Relaxed surfaces of CsAg2In (Pmmn)

Miller indices refer to the conventional cell with roughly a = 4.9 Å, b = 7.9 Å, c = 7.2 Å. A slab's termination, or an adsorbate's site, needn't be the most stable one. Unless it was free, the lattice is the bulk crystal's, which may come from another functional.

A (100) slab with H added as an adsorbate (8 Ag, 4 Cs, 1 H and 4 In atoms), relaxed in r2SCAN with the first 8 atoms held:
17
Lattice="7.2403 0 0 0 7.6753 0 0 0 23.6963" pbc="T T F"
Cs 6.599 5.757 6.398
In 4.388 1.919 6.875
Ag 3.176 4.391 7.03
Ag 3.176 7.122 7.03
Cs 0.735 1.919 9.228
Ag 4.17 0.504 9.416
Ag 4.17 3.334 9.416
In 2.476 5.757 9.391
In 4.727 1.917 11.775
Ag 3.094 4.344 11.76
Ag 3.13 7.149 11.757
Cs 6.524 5.675 12.254
Ag 4.136 0.535 14.145
Ag 3.987 3.252 14.16
In 2.921 5.763 14.293
H 1.167 5.987 14.8
Cs 0.656 1.576 14.884

A (100) slab with H added as an adsorbate (8 Ag, 4 Cs, 1 H and 4 In atoms), relaxed in r2SCAN with the first 8 atoms held:
17
Lattice="7.2403 0 0 0 7.6753 0 0 0 23.6963" pbc="T T F"
Cs 6.599 5.757 6.398
In 4.388 1.919 6.875
Ag 3.176 4.391 7.03
Ag 3.176 7.122 7.03
Cs 0.735 1.919 9.228
Ag 4.17 0.504 9.416
Ag 4.17 3.334 9.416
In 2.476 5.757 9.391
In 4.575 1.919 11.826
Ag 3.057 4.346 11.766
Ag 3.056 7.167 11.766
Cs 6.432 5.755 11.902
Ag 3.606 0.567 14.229
Ag 3.601 3.269 14.229
In 2.542 5.757 14.213
Cs 0.178 1.916 15.012
H 4.01 1.918 15.402

A (100) slab (8 Ag, 4 Cs and 4 In atoms), relaxed in r2SCAN with the first 8 atoms held:
16
Lattice="7.2403 0 0 0 7.6753 0 0 0 23.6963" pbc="T T F"
Cs 6.599 5.757 6.398
In 4.388 1.919 6.875
Ag 3.176 4.391 7.03
Ag 3.176 7.122 7.03
Cs 0.735 1.919 9.228
Ag 4.17 0.504 9.416
Ag 4.17 3.334 9.416
In 2.476 5.757 9.391
In 4.733 1.916 11.798
Ag 3.083 4.346 11.774
Ag 3.081 7.164 11.774
Cs 6.519 5.754 11.981
Ag 4.04 0.552 14.167
Ag 4.04 3.276 14.167
In 2.858 5.752 14.319
Cs 0.615 1.914 14.819
